Relaxed surfaces of BiSbNb6 (Pm-3)

Miller indices refer to the conventional cell with roughly a = 5.3 Å. A slab's termination, or an adsorbate's site, needn't be the most stable one. Unless it was free, the lattice is the bulk crystal's, which may come from another functional.

A (100) slab (3 Bi, 18 Nb and 3 Sb atoms), relaxed in r2SCAN with the first 8 atoms held:
24
Lattice="5.3173 0 0 0 5.3173 0 0 0 29.3871" pbc="T T F"
Nb 0 2.659 12.707
Nb 1.345 0 14.021
Nb 3.972 0 14.021
Sb 2.659 2.659 14.021
Nb 0 2.659 15.335
Bi 0 0 16.68
Nb 2.659 1.345 16.68
Nb 2.659 3.972 16.68
Nb 0 2.659 7.534
Sb 2.659 2.659 8.613
Nb 1.276 0 8.758
Nb 4.041 0 8.758
Nb 0 2.659 9.993
Nb 2.659 1.356 11.326
Nb 2.659 3.961 11.326
Bi 0 0 11.404
Nb 0 2.659 18.046
Sb 2.659 2.659 19.241
Nb 1.329 0 19.395
Nb 3.988 0 19.395
Nb 0 2.659 20.753
Nb 2.659 1.382 21.749
Nb 2.659 3.935 21.749
Bi 0 0 22.292

A (100) slab (6 Bi, 36 Nb and 6 Sb atoms), relaxed in r2SCAN with the first 18 atoms held:
48
Lattice="7.5198 0 0 0 7.5198 0 0 0 30.7319" pbc="T T F"
Nb 1.88 1.88 12.707
Nb 5.64 5.64 12.707
Sb 3.76 0 14.021
Nb 6.569 0.951 14.021
Nb 4.711 2.809 14.021
Sb 0 3.76 14.021
Nb 2.809 4.711 14.021
Nb 0.951 6.569 14.021
Nb 1.88 1.88 15.335
Nb 5.64 5.64 15.335
Bi 0 0 16.68
Nb 4.689 0.929 16.68
Nb 6.591 2.831 16.68
Bi 3.76 3.76 16.68
Nb 0.929 4.689 16.68
Nb 2.831 6.591 16.68
Nb 1.88 1.88 18.025
Nb 5.64 5.64 18.025
Nb 1.88 1.88 7.597
Sb 7.452 3.827 8.544
Sb 3.827 7.452 8.544
Nb 6.669 0.976 8.841
Nb 4.611 2.784 8.841
Nb 2.784 4.611 8.841
Nb 0.976 6.669 8.841
Nb 5.64 5.64 9.877
Nb 1.88 1.88 10.031
Nb 4.683 0.925 11.322
Nb 6.597 2.834 11.322
Nb 0.925 4.683 11.322
Nb 2.834 6.597 11.322
Bi 3.784 3.784 11.427
Bi 7.496 7.496 11.427
Sb 3.736 0.024 19.255
Sb 0.024 3.736 19.255
Nb 6.582 0.95 19.4
Nb 4.697 2.81 19.4
Nb 2.81 4.697 19.4
Nb 0.95 6.582 19.4
Nb 5.64 5.64 20.61
Nb 1.88 1.88 20.726
Nb 4.768 0.821 21.788
Nb 6.511 2.939 21.788
Nb 0.821 4.768 21.788
Nb 2.939 6.511 21.788
Bi 0.157 0.157 22.377
Bi 3.603 3.603 22.377
Nb 5.64 5.64 23.008

A (110) slab (3 Bi, 18 Nb and 3 Sb atoms), relaxed in r2SCAN with the first 8 atoms held:
24
Lattice="5.3173 0 0 0 7.5198 0 0 0 25.1307" pbc="T T F"
Nb 0 2.831 11.15
Nb 2.659 0.951 11.172
Nb 1.345 5.64 12.101
Nb 3.972 5.64 12.101
Nb 2.659 2.809 13.03
Nb 0 0.929 13.052
Sb 2.659 0 13.981
Bi 0 3.76 13.981
Nb 0 6.77 7.536
Nb 2.659 4.458 7.564
Nb 1.339 1.902 8.481
Nb 3.978 1.902 8.481
Nb 0 4.73 9.043
Nb 2.659 6.509 9.028
Sb 2.659 3.783 10.29
Bi 0 7.492 10.281
Nb 2.659 4.793 14.911
Nb 0 6.526 14.943
Nb 1.345 1.861 15.807
Nb 3.973 1.861 15.807
Nb 0 4.549 16.822
Nb 2.659 6.719 16.777
Sb 2.659 3.824 17.623
Bi 0 7.482 17.797

A (211) slab (5 Bi, 30 Nb and 5 Sb atoms), relaxed in r2SCAN:
40
Lattice="7.5198 0 0 0 9.2098 0 0 0 24.5612" pbc="T T F"
Bi 7.442 2.953 7.685
Nb 2.76 3.903 7.724
Nb 4.817 8.431 7.71
Sb 0.088 7.591 7.876
Nb 2.086 0.57 8.002
Nb 5.418 5.209 8.016
Nb 4.556 2.359 8.574
Nb 2.946 6.935 8.575
Nb 6.564 0.732 9.529
Nb 1.001 5.32 9.512
Nb 1.871 2.279 10.047
Nb 5.635 6.863 10.029
Sb 3.76 4.601 10.257
Bi 3.779 9.208 10.259
Nb 6.584 3.823 10.584
Nb 0.935 8.472 10.618
Nb 4.752 2.299 11.708
Nb 2.793 6.874 11.728
Nb 1.804 3.829 12.248
Sb 0 1.535 12.281
Bi 0 6.14 12.281
Nb 5.716 8.45 12.314
Nb 4.727 5.405 12.833
Nb 2.767 0.771 12.854
Nb 6.585 3.807 13.943
Nb 0.936 8.457 13.977
Bi 3.741 3.072 14.303
Sb 3.76 7.679 14.304
Nb 5.649 0.791 14.514
Nb 1.885 5.416 14.532
Nb 0.956 2.338 15.032
Nb 6.519 6.96 15.049
Nb 2.964 0.711 15.987
Nb 4.573 5.345 15.986
Nb 2.102 7.071 16.545
Nb 5.434 2.5 16.559
Sb 7.432 4.689 16.685
Nb 4.76 8.377 16.837
Bi 0.077 0.117 16.876
Nb 2.702 3.849 16.851

A (111) slab (8 Bi, 48 Nb and 8 Sb atoms), relaxed in r2SCAN:
64
Lattice="7.5198 0 0 0 13.0247 0 0 0 27.0598" pbc="T T F"
Sb 7.516 13.022 7.512
Nb 4.508 0.691 8.336
Nb 2.07 2.282 8.342
Nb 4.689 3.488 8.336
Nb 0.934 10.05 8.342
Nb 0.658 7.184 8.352
Nb 5.899 8.86 8.366
Bi 7.503 4.347 8.702
Bi 3.756 10.856 8.734
Nb 1.937 0.106 9.694
Nb 6.457 1.621 9.712
Nb 2.924 4.787 9.673
Nb 5.67 6.654 9.695
Nb 2.684 8.099 9.678
Nb 6.651 11.288 9.708
Sb 3.753 2.165 10.659
Sb 0.006 8.686 10.679
Nb 0.951 2.734 11.178
Nb 5.642 4.341 11.185
Nb 0.92 5.961 11.16
Nb 4.689 9.232 11.193
Nb 1.896 10.839 11.191
Nb 4.692 12.477 11.207
Bi 0.003 0.002 11.989
Bi 3.755 6.509 11.994
Nb 2.816 0.492 12.769
Nb 5.676 2.196 12.767
Nb 2.786 3.824 12.768
Nb 6.58 7.007 12.772
Nb 1.927 8.702 12.77
Nb 6.533 10.335 12.772
Sb 0.001 4.343 13.514
Sb 3.759 10.853 13.545
Nb 0.943 1.679 14.29
Nb 4.747 4.861 14.288
Nb 1.833 6.493 14.29
Nb 4.699 8.188 14.288
Nb 0.974 11.371 14.292
Nb 5.604 12.999 14.293
Bi 3.757 2.168 15.071
Bi 0.005 8.686 15.065
Nb 6.588 2.719 15.853
Nb 1.864 4.357 15.868
Nb 6.591 5.964 15.867
Nb 2.84 9.235 15.9
Nb 5.637 10.855 15.875
Nb 2.809 12.462 15.882
Sb 0.007 0.006 16.401
Sb 3.754 6.51 16.381
Nb 4.823 0.55 17.348
Nb 1.822 2.065 17.366
Nb 4.629 3.907 17.352
Nb 1.076 7.097 17.382
Nb 5.61 8.541 17.365
Nb 0.836 10.408 17.386
Bi 0.004 4.339 18.326
Bi 3.776 10.849 18.358
Nb 6.771 1.479 18.723
Nb 2.826 5.146 18.718
Nb 5.38 6.336 18.694
Nb 3.102 8.012 18.707
Nb 6.591 11.708 18.724
Nb 1.69 12.914 18.718
Sb 3.764 2.173 19.548

A (201) slab (10 Bi, 60 Nb and 10 Sb atoms), relaxed in r2SCAN:
80
Lattice="5.3173 0 0 0 23.7797 0 0 0 26.6698" pbc="T T F"
Sb 2.659 1.296 7.424
Bi 0 9.622 8.131
Bi 0 21.45 8.152
Nb 2.659 8.243 8.342
Nb 2.659 20.065 8.369
Nb 0 0.893 8.53
Nb 1.263 3.556 8.715
Nb 4.055 3.556 8.715
Nb 0 6.597 8.707
Nb 0 12.696 8.675
Nb 0 18.425 8.697
Nb 1.231 15.421 8.771
Nb 4.086 15.421 8.771
Nb 2.659 22.588 9.176
Nb 2.659 10.662 9.278
Sb 2.659 5.908 9.813
Sb 2.659 17.743 9.838
Nb 2.659 13.066 10.227
Nb 2.659 1.158 10.354
Nb 1.336 20.248 10.845
Nb 3.981 20.248 10.845
Nb 0 23.182 10.831
Nb 0 5.34 10.931
Nb 1.338 8.384 10.876
Nb 3.98 8.384 10.876
Nb 0 11.293 10.881
Bi 0 2.362 11.045
Nb 0 17.211 10.963
Bi 0 14.228 11.113
Nb 2.659 3.592 11.557
Nb 2.659 15.465 11.602
Sb 2.659 22.582 12.101
Sb 2.659 10.733 12.155
Nb 2.659 5.92 12.767
Nb 2.659 17.801 12.783
Nb 0 21.983 13.229
Nb 1.361 1.179 13.29
Nb 3.956 1.179 13.29
Bi 0 7.134 13.335
Nb 0 10.101 13.269
Bi 0 19.024 13.335
Nb 0 4.167 13.4
Nb 1.361 13.089 13.38
Nb 3.956 13.089 13.38
Nb 0 16.065 13.441
Nb 2.659 8.348 13.903
Nb 2.659 20.246 13.887
Sb 2.659 3.535 14.514
Sb 2.659 15.466 14.568
Nb 2.659 10.676 15.113
Nb 2.659 22.582 15.067
Bi 0 0.039 15.556
Bi 0 11.906 15.625
Nb 0 8.928 15.739
Nb 0 20.836 15.707
Nb 0 2.975 15.789
Nb 1.338 5.884 15.794
Nb 3.98 5.884 15.794
Nb 0 14.865 15.839
Nb 1.336 17.799 15.825
Nb 3.981 17.799 15.825
Nb 2.659 13.11 16.316
Nb 2.659 1.202 16.443
Sb 2.659 20.305 16.832
Sb 2.659 8.36 16.857
Nb 2.659 3.606 17.392
Nb 2.659 15.46 17.494
Nb 1.231 22.626 17.899
Nb 4.086 22.626 17.899
Nb 0 1.572 17.995
Nb 0 7.671 17.963
Nb 1.263 10.712 17.955
Nb 4.055 10.712 17.955
Nb 0 19.623 17.973
Nb 0 13.375 18.14
Nb 2.659 6.025 18.328
Nb 2.659 17.982 18.301
Bi 0 4.646 18.539
Bi 0 16.598 18.518
Sb 2.659 12.972 19.246

A (210) slab (10 Bi, 60 Nb and 10 Sb atoms), relaxed in r2SCAN:
80
Lattice="5.3173 0 0 0 23.7797 0 0 0 26.6698" pbc="T T F"
Bi 0 23.744 7.239
Nb 0 4.837 8.298
Nb 0 16.625 8.282
Sb 2.659 3.548 8.398
Sb 2.659 15.364 8.37
Nb 2.659 0.327 8.569
Nb 2.659 6.461 8.685
Nb 2.659 12.334 8.728
Nb 2.659 18.275 8.694
Nb 1.411 21.485 8.708
Nb 3.907 21.485 8.708
Nb 1.443 9.66 8.779
Nb 3.874 9.66 8.779
Nb 0 2.403 9.175
Nb 0 14.304 9.275
Bi 0 7.257 9.715
Bi 0 19.064 9.694
Nb 0 0.003 10.312
Nb 0 11.874 10.257
Nb 2.659 1.758 10.835
Nb 1.339 4.776 10.891
Nb 3.978 4.776 10.891
Nb 2.659 13.664 10.918
Nb 1.343 16.623 10.928
Nb 3.975 16.623 10.928
Nb 2.659 19.605 10.939
Nb 2.659 7.753 10.973
Sb 2.659 22.6 11.034
Sb 2.659 10.749 11.123
Nb 0 21.401 11.503
Nb 0 9.532 11.583
Bi 0 2.402 12.111
Bi 0 14.253 12.187
Nb 0 19.008 12.742
Nb 0 7.129 12.756
Nb 1.329 0.008 13.275
Nb 3.988 0.008 13.275
Nb 2.659 2.997 13.298
Sb 2.659 5.945 13.335
Sb 2.659 17.835 13.335
Nb 2.659 20.787 13.316
Nb 2.659 8.893 13.372
Nb 1.329 11.882 13.395
Nb 3.988 11.882 13.395
Nb 2.659 14.883 13.354
Nb 0 4.761 13.914
Nb 0 16.662 13.928
Bi 0 21.417 14.483
Bi 0 9.488 14.559
Nb 0 2.358 15.087
Nb 0 14.268 15.167
Sb 2.659 1.141 15.546
Sb 2.659 13.07 15.636
Nb 2.659 4.137 15.697
Nb 2.659 16.065 15.731
Nb 1.343 19.047 15.742
Nb 3.975 19.047 15.742
Nb 1.339 7.114 15.779
Nb 3.978 7.114 15.779
Nb 2.659 10.132 15.835
Nb 2.659 22.006 15.752
Nb 0 0.015 16.413
Nb 0 11.887 16.358
Bi 0 4.633 16.955
Bi 0 16.605 16.975
Nb 0 21.365 17.394
Nb 0 9.487 17.495
Nb 1.443 2.23 17.891
Nb 3.874 2.23 17.891
Nb 2.659 23.336 17.942
Nb 2.659 5.429 17.985
Nb 1.411 14.185 17.962
Nb 3.907 14.185 17.962
Nb 2.659 17.394 17.976
Nb 2.659 11.563 18.101
Sb 2.659 8.342 18.272
Sb 2.659 20.305 18.3
Nb 0 7.053 18.372
Nb 0 19.045 18.388
Bi 0 11.926 19.431

A (221) slab (12 Bi, 72 Nb and 12 Sb atoms), relaxed in r2SCAN:
96
Lattice="11.8898 0 0 -4.7559 14.2678 0 0 0 25.4146" pbc="T T F"
Bi -4.703 14.265 7.322
Nb 6.787 6.895 7.722
Nb 4.265 13.976 7.655
Nb 5.842 4.182 8.136
Nb 3.418 11.305 8.123
Sb 1.238 4.43 8.307
Sb -1.077 11.566 8.26
Nb 10.801 2.715 8.404
Nb 3.994 6.28 8.368
Nb 1.516 13.374 8.398
Nb 8.461 9.921 8.464
Nb 5.835 11.904 8.846
Nb 8.224 4.749 8.865
Bi 4.69 1.572 8.952
Bi 2.307 8.687 8.96
Nb 1.735 1.52 9.186
Nb 7.85 1.495 9.159
Nb -0.698 8.632 9.212
Nb 5.493 8.61 9.158
Nb -3.572 12.667 9.631
Nb -1.215 5.554 9.673
Nb 8.351 7.766 9.946
Nb 10.685 0.634 10.017
Nb 3.633 4.272 9.993
Nb 1.249 11.383 10.021
Sb 6.024 5.97 10.314
Sb 3.617 13.107 10.297
Nb 1.118 6.374 10.506
Nb -1.233 13.511 10.51
Nb 0.587 3.107 10.863
Nb 6.508 3.16 10.913
Nb -1.762 10.254 10.851
Nb 4.143 10.297 10.894
Bi 9.506 3.172 10.998
Bi 7.138 10.301 11.007
Nb 5.939 0.029 11.317
Nb 3.564 7.15 11.304
Sb 1.214 0.428 11.825
Nb 3.587 2.166 11.801
Nb 8.428 5.779 11.819
Nb 1.199 9.308 11.813
Nb 6.034 12.904 11.809
Sb -1.168 7.573 11.852
Nb 8.281 0.845 12.293
Nb 5.901 7.985 12.28
Bi 2.375 4.746 12.697
Nb 5.316 4.681 12.747
Nb -0.564 4.832 12.664
Bi 0.003 11.899 12.718
Nb -2.938 11.965 12.668
Nb 2.942 11.814 12.751
Nb 10.743 1.533 13.122
Nb 8.367 8.66 13.135
Nb 3.547 0.212 13.614
Sb 5.92 1.95 13.59
Nb 8.234 3.741 13.605
Nb 1.179 7.338 13.602
Sb 3.546 9.073 13.562
Nb 5.839 10.867 13.596
Nb 1.195 2.349 14.098
Nb -1.186 9.495 14.11
Bi 7.13 6.345 14.408
Bi 4.762 13.474 14.417
Nb -1.765 6.349 14.52
Nb -4.13 13.486 14.502
Nb 4.14 6.391 14.564
Nb 1.791 13.539 14.552
Nb 3.611 3.134 14.904
Nb 1.26 10.271 14.909
Sb 10.651 3.539 15.117
Sb 8.244 10.676 15.1
Nb 8.338 1.744 15.398
Nb 1.129 5.263 15.394
Nb -1.255 12.373 15.421
Nb 5.917 8.88 15.469
Nb 3.593 11.092 15.741
Nb 5.95 3.979 15.784
Nb 5.399 0.857 16.229
Nb 3.076 8.014 16.203
Nb 11.173 0.883 16.255
Nb 8.774 8.036 16.256
Bi 2.444 0.806 16.462
Bi 0.071 7.959 16.455
Nb 6.044 11.896 16.55
Nb 8.433 4.742 16.569
Nb 0.862 3.272 17.017
Nb 5.807 6.725 16.95
Nb -1.616 10.365 17.047
Nb 3.467 13.931 17.01
Sb 1.14 12.216 17.107
Sb 3.455 5.08 17.154
Nb -1.04 5.341 17.291
Nb -3.464 12.464 17.279
Nb 7.48 9.75 17.693
Nb 10.003 2.67 17.76
Bi 7.081 2.381 18.092

A (321) slab (8 Bi, 48 Nb and 8 Sb atoms), relaxed in r2SCAN with the first 24 atoms held:
64
Lattice="9.2098 0 0 3.0699 11.4867 0 0 0 25.7977" pbc="T T F"
Nb 8.451 5.14 11.302
Nb 6.898 8.002 11.294
Nb 2.311 1.221 11.653
Nb 3.828 6.984 11.67
Sb 4.605 9.846 11.662
Bi 9.21 9.846 11.662
Nb 8.451 0.203 12.029
Nb 6.898 3.065 12.021
Nb 5.381 1.038 12.723
Nb 3.828 3.9 12.715
Nb 9.968 2.881 13.091
Sb 1.535 5.743 13.083
Bi 6.14 5.743 13.083
Nb 2.311 8.605 13.074
Nb 6.898 10.449 13.442
Nb 8.451 7.587 13.45
Nb 5.381 8.422 14.144
Nb 3.828 11.284 14.136
Bi 3.07 1.641 14.504
Sb 7.675 1.641 14.504
Nb 8.451 4.503 14.496
Nb 9.968 10.266 14.512
Nb 5.381 3.485 14.872
Nb 3.828 6.347 14.863
Bi 6.073 10.684 7.306
Sb 10.618 10.596 7.361
Nb 8.419 1.817 7.685
Nb 9.982 7.736 7.807
Nb 5.202 1.18 7.855
Nb 3.964 3.766 7.984
Nb 9.852 4.677 8.512
Nb 2.397 1.933 8.576
Sb 7.583 6.507 8.738
Bi 3.21 6.552 8.653
Nb 6.93 3.533 8.842
Nb 8.394 9.383 8.89
Nb 5.335 8.541 9.235
Nb 3.812 11.344 9.179
Nb 6.88 0.642 9.827
Nb 11.534 9.219 9.868
Nb 5.397 5.256 10.205
Nb 6.911 11.068 10.231
Bi 9.231 2.477 10.339
Sb 4.619 2.431 10.367
Nb 9.941 7.158 10.535
Nb 2.317 4.329 10.56
Nb 2.295 4.331 15.635
Nb 9.971 7.137 15.591
Sb 7.692 9.05 15.733
Nb 5.363 0.424 16.037
Nb 6.923 6.212 15.95
Bi 3.078 9.05 15.999
Nb 0.7 2.175 16.204
Nb 5.502 10.869 16.347
Nb 8.361 0.269 16.855
Nb 6.912 2.874 16.927
Nb 3.898 2.219 17.21
Nb 5.503 8.027 17.241
Sb 4.733 5.007 17.428
Nb 2.306 6.62 17.472
Bi 9.178 4.712 17.606
Nb 9.82 9.505 17.598
Nb 8.347 7.554 18.013
Nb 7.196 10.318 18.187

A (312) slab (8 Bi, 48 Nb and 8 Sb atoms), relaxed in r2SCAN with the first 24 atoms held:
64
Lattice="9.2098 0 0 -3.0699 11.4867 0 0 0 25.8143" pbc="T T F"
Nb 3.828 2.268 11.31
Nb -0.759 10.874 11.319
Nb 8.451 0.42 11.653
Nb 6.898 6.144 11.67
Sb 1.535 9.025 11.662
Bi 6.14 9.025 11.662
Nb 2.311 4.296 12.013
Nb 3.828 7.177 12.004
Nb -0.759 3.489 12.74
Nb 0.759 6.371 12.732
Sb 1.535 1.641 13.083
Bi 6.14 1.641 13.083
Nb 5.381 4.522 13.074
Nb 3.828 10.246 13.091
Nb -0.759 8.398 13.434
Nb 0.759 11.279 13.426
Nb 5.381 7.592 14.161
Nb -2.311 10.473 14.153
Nb 3.828 2.862 14.512
Sb -1.535 5.743 14.504
Bi 3.07 5.743 14.504
Nb 2.311 8.625 14.496
Nb 0.759 3.895 14.847
Nb 8.451 1.014 14.855
Bi 2.962 8.239 7.166
Sb -1.551 8.14 7.487
Nb 3.916 5.49 7.706
Nb 0.581 6.198 7.838
Nb 2.453 11.092 7.826
Nb -0.736 3.537 7.983
Bi 2.952 0.857 8.522
Nb 5.273 2.775 8.538
Nb 6.953 5.437 8.567
Sb 7.773 0.848 8.834
Nb 2.374 3.87 8.85
Nb 0.75 9.446 8.893
Nb 5.354 7.487 9.174
Nb -2.351 10.332 9.187
Nb 2.299 6.768 9.827
Nb 3.813 9.636 9.843
Nb 0.8 2.075 10.219
Nb -0.714 7.811 10.274
Bi 0.021 4.937 10.355
Sb 4.613 4.919 10.363
Nb 5.314 0.195 10.519
Nb 6.894 3.086 10.552
Nb 5.381 0.226 15.601
Nb 6.936 3.109 15.642
Bi 0.007 9.812 15.754
Nb 2.304 1.191 15.939
Sb 4.601 9.831 15.907
Nb 0.729 6.923 16.076
Nb 5.351 5.2 16.227
Nb 6.98 7.958 16.346
Nb 2.38 4.447 16.932
Nb 3.85 7.184 16.863
Nb -0.822 5.211 17.171
Nb -2.262 10.824 17.217
Sb 4.612 2.581 17.41
Nb 6.9 0.609 17.506
Bi 0.114 2.384 17.592
Nb 2.226 9.399 17.614
Nb 0.723 11.314 18.055
Nb -0.485 8.553 18.232

A (321) slab (16 Bi, 96 Nb and 16 Sb atoms), relaxed in r2SCAN:
128
Lattice="9.2098 0 0 -3.0699 22.9734 0 0 0 26.8511" pbc="T T F"
Nb 5.04 20.816 7.672
Nb 6.992 0.579 7.827
Bi 6.132 3.44 8.15
Nb 2.433 21.622 8.246
Nb 3.787 1.552 8.342
Sb 1.373 3.156 8.33
Sb 4.493 14.731 8.405
Bi -0.063 14.78 8.428
Nb 0.593 0.107 8.588
Nb 2.262 5.942 8.673
Nb 5.33 17.433 8.698
Nb 3.838 11.922 8.831
Nb 8.335 5.298 8.881
Nb 2.15 16.764 8.92
Nb 7.089 7.889 9.014
Nb 0.798 19.349 9.001
Nb -2.479 20.251 9.493
Nb 5.495 6.053 9.594
Nb 3.68 8.782 9.555
Bi 6.227 10.646 9.639
Nb -0.747 17.476 9.673
Nb 8.419 1.946 9.834
Sb 1.445 10.658 9.762
Nb 3.798 19.234 9.802
Bi -0.033 22.071 9.791
Nb 0.831 7.652 9.873
Nb 2.276 13.527 9.996
Nb 3.834 3.876 10.091
Nb 5.381 1.022 10.199
Sb 4.556 22.081 10.165
Nb -0.883 12.626 10.316
Nb 6.874 15.446 10.305
Nb 0.78 4.739 10.837
Nb 2.343 1.807 10.87
Nb 5.38 13.327 10.92
Nb 3.767 16.216 10.908
Nb 6.91 3.688 11.228
Nb -0.755 9.377 11.18
Nb 2.224 20.836 11.312
Bi 3.113 6.529 11.356
Sb 7.725 6.532 11.391
Nb 0.761 15.152 11.353
Sb 1.518 18.009 11.415
Bi 6.06 18.074 11.41
Nb 5.409 8.408 11.564
Nb 3.821 11.273 11.588
Nb -0.793 19.87 11.676
Nb -2.293 22.731 11.661
Nb 2.359 9.245 12.284
Nb 0.759 12.185 12.289
Nb 6.846 0.696 12.423
Nb 5.402 20.707 12.477
Nb 5.401 5.327 12.634
Nb 6.876 11.116 12.647
Bi 0.024 2.439 12.668
Sb 4.551 2.505 12.671
Nb -0.821 16.815 12.703
Nb 0.758 22.596 12.712
Bi 3.108 13.926 12.815
Sb -1.564 13.961 12.781
Nb 0.781 7.194 13.027
Nb 2.299 4.275 13.077
Nb 5.382 15.763 13.12
Nb 3.758 18.684 13.12
Nb 8.521 5.11 13.731
Nb 6.898 8.03 13.731
Nb 2.289 16.599 13.824
Nb 0.771 19.519 13.774
Bi -0.038 9.868 14.036
Nb 2.312 1.197 14.139
Nb 3.891 6.978 14.148
Sb 4.634 9.833 14.07
Nb 5.403 12.678 14.204
Nb -2.331 18.467 14.217
Sb -1.481 21.289 14.18
Bi 3.046 21.355 14.183
Nb 8.503 0.124 14.428
Nb 6.878 3.087 14.374
Nb 2.311 11.609 14.562
Nb 0.711 14.549 14.567
Nb 5.363 1.063 15.19
Nb 3.863 3.924 15.175
Nb -0.751 12.521 15.263
Nb 6.871 15.386 15.287
Bi 6.219 5.72 15.441
Sb 1.551 5.785 15.436
Nb 0.846 2.958 15.539
Nb 2.309 8.642 15.498
Bi -0.043 17.265 15.495
Sb 4.555 17.262 15.46
Nb 5.369 20.106 15.623
Nb 3.825 14.417 15.671
Nb -0.697 7.578 15.943
Nb 6.9 10.467 15.931
Nb 2.29 19.055 16.014
Nb 0.727 21.987 15.982
Nb 5.406 8.348 16.546
Nb 3.953 11.168 16.535
Sb 7.724 1.713 16.686
Nb -2.311 22.772 16.653
Nb -0.764 19.918 16.76
Nb 0.794 10.266 16.855
Nb 8.481 4.559 17.049
Nb 2.239 16.142 16.978
Nb 3.86 21.848 17.018
Bi 3.103 1.723 17.06
Sb 1.625 13.136 17.089
Nb 3.817 6.318 17.178
Bi 6.052 13.148 17.212
Nb -0.61 15.012 17.296
Nb 6.785 17.74 17.258
Nb 5.549 3.543 17.359
Nb 2.272 4.445 17.85
Nb 5.191 15.905 17.837
Nb 0.92 7.03 17.931
Nb -0.768 11.872 18.02
Nb 3.945 18.496 17.971
Nb 6.95 6.361 18.153
Nb 0.807 17.852 18.178
Nb 5.547 0.713 18.264
Bi 3.133 9.013 18.424
Sb 7.786 9.063 18.446
Sb 1.697 20.638 18.521
Nb -0.717 22.242 18.509
Nb 0.637 2.172 18.606
Bi 6.148 20.354 18.701
Nb 8.358 0.242 19.024
Nb 7.24 2.978 19.18
